Relaxed point defects in Zn4Se3Te (P3m1)

Each is one defect in a periodic cell, named by the atoms that it adds and removes. Nearby atoms may have rearranged, and its site needn't be the most stable one. Unless it was free, the lattice is the bulk crystal's, which may come from another functional.

One interstitial H atom (HSe21Te7Zn28, charge +1), loosely relaxed in r2SCAN+rVV10:
57
Lattice="-8.1213 -7.0333 0 -10.1516 3.5166 0 0 0 -13.3525" pbc="T T T"
Zn -12.166 -4.731 -13.321
Zn -8.168 -4.569 -13.254
Zn -10.169 -1.18 -13.326
Zn -2.083 -1.176 -13.346
Zn -6.149 -1.141 -13.316
Zn -8.171 2.254 -13.332
Zn -13.863 -0.934 -13.144
Se -12.201 -4.692 -10.906
Se -8.138 -4.681 -10.869
Se -10.17 -1.182 -10.909
Se -6.107 -1.177 -10.903
Se -2.057 -1.177 -10.919
Se -8.146 2.332 -10.918
Se -14.219 -1.175 -10.829
Zn -10.183 -5.869 -10.13
Zn -16.283 -2.375 -10.128
Zn -12.165 -2.364 -10.089
Zn -8.134 -2.322 -10.111
Zn -4.074 -2.313 -10.086
Zn -10.183 1.166 -10.136
Zn -6.107 1.168 -10.131
Se -10.186 -5.871 -7.689
Se -16.274 -2.357 -7.687
Se -12.203 -2.357 -7.655
Se -8.147 -2.337 -7.676
Se -4.09 -2.342 -7.654
Se -10.192 1.167 -7.694
Se -6.113 1.169 -7.691
Zn -12.21 -4.708 -6.894
Zn -8.165 -4.693 -6.94
Zn -14.244 -1.186 -6.924
Zn -10.179 -1.174 -6.905
Zn -6.123 -1.172 -6.898
Zn -2.055 -1.178 -6.894
Zn -8.156 2.314 -6.936
Se -8.186 -4.687 -4.486
Se -14.258 -1.195 -4.457
Se -10.19 -1.185 -4.453
Se -8.16 2.299 -4.481
Se -12.218 -4.7 -4.44
Se -6.126 -1.181 -4.446
Se -2.062 -1.183 -4.441
Zn -16.313 -2.372 -3.843
Zn -10.191 -5.867 -3.676
Zn -8.155 -2.35 -3.696
Zn -4.094 -2.361 -3.719
Zn -12.216 -2.349 -3.707
Zn -10.189 1.155 -3.675
Zn -6.122 1.164 -3.678
Te -16.446 -2.431 -1.153
Te -12.179 -2.382 -1.051
Te -8.148 -2.307 -1.057
Te -4.14 -2.319 -1.064
Te -10.102 -5.858 -1.032
H -14.767 -2.164 -0.975
Te -10.213 1.153 -1.041
Te -6.096 1.197 -1.041

One interstitial H atom (HSe42Te14Zn56, charge -1), relaxed in r2SCAN+rVV10:
113
Lattice="0 -14.0665 0 -14.2123 3.5166 0 -6.091 -3.5166 -13.3525" pbc="T T T"
Se -10.163 -15.24 -10.953
Se -6.101 -15.221 -10.952
Se -6.106 -8.194 -10.951
Se -14.213 -1.164 -10.965
Se -16.254 -11.712 -10.947
Se -12.196 -11.735 -10.921
Se -8.139 -11.713 -10.947
Se -18.282 -8.191 -10.943
Se -14.229 -8.201 -10.937
Se -10.157 -8.209 -10.917
Se -16.259 -4.697 -10.949
Se -12.202 -4.686 -10.945
Se -8.123 -4.677 -10.928
Se -18.275 -1.161 -10.949
Zn -18.287 -12.875 -10.157
Zn -14.232 -12.894 -10.15
Zn -10.158 -12.902 -10.155
Zn -6.102 -12.872 -10.166
Zn -12.194 -9.38 -10.157
Zn -14.226 -5.86 -10.155
Zn -10.166 -5.857 -10.164
Zn -6.088 -5.851 -10.155
Zn -16.236 -2.347 -10.198
Zn -12.192 -2.346 -10.163
Zn -8.126 -2.328 -10.166
Zn -16.259 -9.37 -10.148
Zn -8.122 -9.372 -10.146
Zn -18.298 -5.842 -10.149
Se -16.23 -2.358 -7.755
Se -14.254 -12.896 -7.702
Se -10.178 -12.882 -7.708
Se -6.115 -12.869 -7.723
Se -16.274 -9.39 -7.7
Se -12.213 -9.383 -7.708
Se -8.14 -9.357 -7.699
Se -4.098 -9.357 -7.701
Se -14.238 -5.87 -7.708
Se -10.188 -5.861 -7.717
Se -6.115 -5.863 -7.716
Se -12.2 -2.35 -7.716
Se -8.154 -2.328 -7.723
Se -4.083 -2.333 -7.719
Zn -8.149 -4.681 -6.957
Zn -4.059 -4.699 -7.001
Zn -6.118 -1.156 -6.954
Zn -12.227 -11.727 -6.924
Zn -8.149 -11.697 -6.931
Zn -4.082 -11.705 -6.921
Zn -14.249 -8.215 -6.924
Zn -10.188 -8.205 -6.925
Zn -16.265 -4.688 -6.929
Zn -12.217 -4.693 -6.923
Zn -14.226 -1.177 -6.926
Zn -10.185 -1.16 -6.93
Zn -16.272 -11.728 -6.828
Zn -6.123 -8.191 -6.824
Se -3.923 -4.778 -4.592
Se -12.23 -11.714 -4.476
Se -8.171 -11.676 -4.483
Se -4.076 -11.689 -4.474
Se -14.25 -8.225 -4.476
Se -10.181 -8.205 -4.475
Se -2.051 -8.241 -4.48
Se -12.237 -4.677 -4.473
Se -8.26 -4.66 -4.529
Se -14.204 -1.148 -4.48
Se -10.206 -1.135 -4.486
Se -6.192 -1.077 -4.527
Se -6.125 -8.044 -4.413
Se -2.183 -1.235 -4.417
Zn -2.068 -12.975 -3.729
Zn -10.191 -12.865 -3.701
Zn -6.126 -12.824 -3.719
Zn -12.211 -9.376 -3.704
Zn -8.078 -9.314 -3.728
Zn -4.168 -9.32 -3.728
Zn -14.248 -5.889 -3.7
Zn -10.223 -5.869 -3.691
Zn -1.963 -5.907 -3.705
Zn -12.201 -2.325 -3.688
Zn -8.173 -2.319 -3.736
Zn -14.318 1.227 -3.725
Zn -6.095 -5.205 -3.48
Zn -4.673 -2.701 -3.471
H -6.033 -3.574 -2.894
Te -6.1 -12.905 -1.083
Te -2.031 -12.887 -1.08
Te -12.187 -9.38 -1.068
Te -8.142 -9.385 -1.084
Te -4.065 -9.393 -1.078
Te -14.223 -5.857 -1.064
Te -10.148 -5.857 -1.061
Te -2.054 -5.859 -1.069
Te -12.19 -2.351 -1.059
Te -8.129 -2.347 -1.088
Te -14.202 1.163 -1.081
Te -10.159 1.158 -1.068
Te -6.09 -5.928 -0.974
Te -4.012 -2.321 -0.978
Zn -8.127 -11.724 -0.052
Zn -4.071 -11.735 -0.042
Zn -6.104 -8.287 -0.001
Zn -14.221 -8.205 -0.035
Zn -10.157 -8.203 -0.031
Zn -2.05 -8.203 -0.033
Zn -12.185 -4.7 -0.026
Zn -8.104 -4.68 -0.025
Zn -4.087 -4.678 -0.002
Zn -0.018 -4.697 -0.035
Zn -10.149 -1.192 -0.031
Zn -6.099 -1.189 -0.035
Zn -1.968 -1.14 -0.006
Zn -12.184 2.337 -0.032

One interstitial H atom (HSe42Te14Zn56, atomic moments summing to 0.6 μB), relaxed in r2SCAN+rVV10:
113
Lattice="0 -14.0665 0 -14.2123 3.5166 0 -6.091 -3.5166 -13.3525" pbc="T T T"
Zn -9.934 -8.032 -13.318
Zn -8.169 -4.911 -13.338
Zn -12.26 -4.642 -13.342
H -8.595 -6.816 -12.897
Se -6.086 -8.201 -10.971
Se -10.151 -15.237 -10.943
Se -6.077 -15.229 -10.94
Se -16.229 -11.715 -10.941
Se -12.173 -11.726 -10.94
Se -8.116 -11.709 -10.938
Se -18.26 -8.194 -10.946
Se -14.205 -8.202 -10.945
Se -10.169 -8.211 -10.893
Se -16.24 -4.682 -10.943
Se -12.174 -4.699 -10.928
Se -8.122 -4.671 -10.912
Se -18.271 -1.168 -10.946
Se -14.203 -1.168 -10.943
Zn -18.256 -12.887 -10.166
Zn -14.202 -12.893 -10.16
Zn -10.145 -12.896 -10.16
Zn -6.076 -12.878 -10.168
Zn -16.235 -9.367 -10.163
Zn -8.111 -9.358 -10.157
Zn -14.217 -5.863 -10.155
Zn -6.089 -5.864 -10.168
Zn -18.276 -5.847 -10.163
Zn -12.178 -2.351 -10.158
Zn -16.236 -2.336 -10.168
Zn -8.114 -2.319 -10.162
Zn -12.195 -9.39 -10.149
Zn -10.135 -5.869 -10.13
Se -14.202 -12.899 -7.712
Se -10.132 -12.888 -7.71
Se -6.079 -12.885 -7.718
Se -16.236 -9.374 -7.714
Se -12.175 -9.38 -7.697
Se -8.099 -9.37 -7.704
Se -4.059 -9.38 -7.709
Se -14.206 -5.866 -7.706
Se -10.142 -5.86 -7.685
Se -6.088 -5.866 -7.716
Se -12.17 -2.351 -7.709
Se -16.235 -2.349 -7.719
Se -8.116 -2.345 -7.713
Se -4.055 -2.346 -7.715
Zn -6.091 -1.164 -6.957
Zn -16.235 -11.72 -6.943
Zn -12.17 -11.728 -6.931
Zn -8.104 -11.709 -6.926
Zn -4.05 -11.723 -6.918
Zn -14.208 -8.211 -6.916
Zn -10.136 -8.212 -6.925
Zn -6.076 -8.197 -6.905
Zn -16.243 -4.694 -6.932
Zn -12.175 -4.696 -6.92
Zn -8.107 -4.684 -6.916
Zn -4.059 -4.699 -6.947
Zn -14.206 -1.179 -6.937
Zn -10.14 -1.166 -6.936
Se -16.216 -11.708 -4.499
Se -12.166 -11.715 -4.48
Se -8.107 -11.708 -4.47
Se -4.043 -11.728 -4.463
Se -14.206 -8.214 -4.462
Se -10.134 -8.199 -4.473
Se -6.068 -8.195 -4.452
Se -16.229 -4.7 -4.482
Se -12.172 -4.69 -4.467
Se -8.094 -4.692 -4.463
Se -4.049 -4.702 -4.502
Se -14.194 -1.176 -4.491
Se -10.137 -1.16 -4.484
Se -6.102 -1.158 -4.51
Zn -4.049 -2.34 -3.841
Zn -10.137 -12.881 -3.693
Zn -6.083 -12.891 -3.69
Zn -12.162 -9.37 -3.691
Zn -8.105 -9.364 -3.677
Zn -4.042 -9.384 -3.674
Zn -14.2 -5.871 -3.682
Zn -10.136 -5.852 -3.685
Zn -2.017 -5.866 -3.728
Zn -12.159 -2.339 -3.705
Zn -8.117 -2.344 -3.705
Zn -14.196 1.17 -3.722
Zn -2.017 -12.895 -3.638
Zn -6.065 -5.855 -3.634
Te -4.193 -2.257 -1.213
Te -6.087 -12.87 -1.059
Te -12.161 -9.374 -1.061
Te -8.078 -9.339 -1.053
Te -14.193 -5.883 -1.055
Te -10.094 -5.86 -1.057
Te -1.99 -5.893 -1.103
Te -12.142 -2.375 -1.076
Te -8.128 -2.352 -1.071
Te -14.183 1.153 -1.094
Te -10.132 1.186 -1.061
Te -1.999 -13.018 -1.011
Te -4.033 -9.408 -1.049
Te -5.932 -5.794 -1.004
Zn -14.173 -1.198 -0.061
Zn -4.002 -11.761 -0.029
Zn -8.108 -11.681 -0.022
Zn -14.22 -8.237 -0.026
Zn -10.133 -8.2 -0.021
Zn -6.038 -8.157 -0.025
Zn -2.014 -8.216 -0.017
Zn -12.151 -4.716 -0.027
Zn -8.035 -4.702 -0.032
Zn -10.144 -1.159 -0.023
Zn -12.177 2.353 -0.025
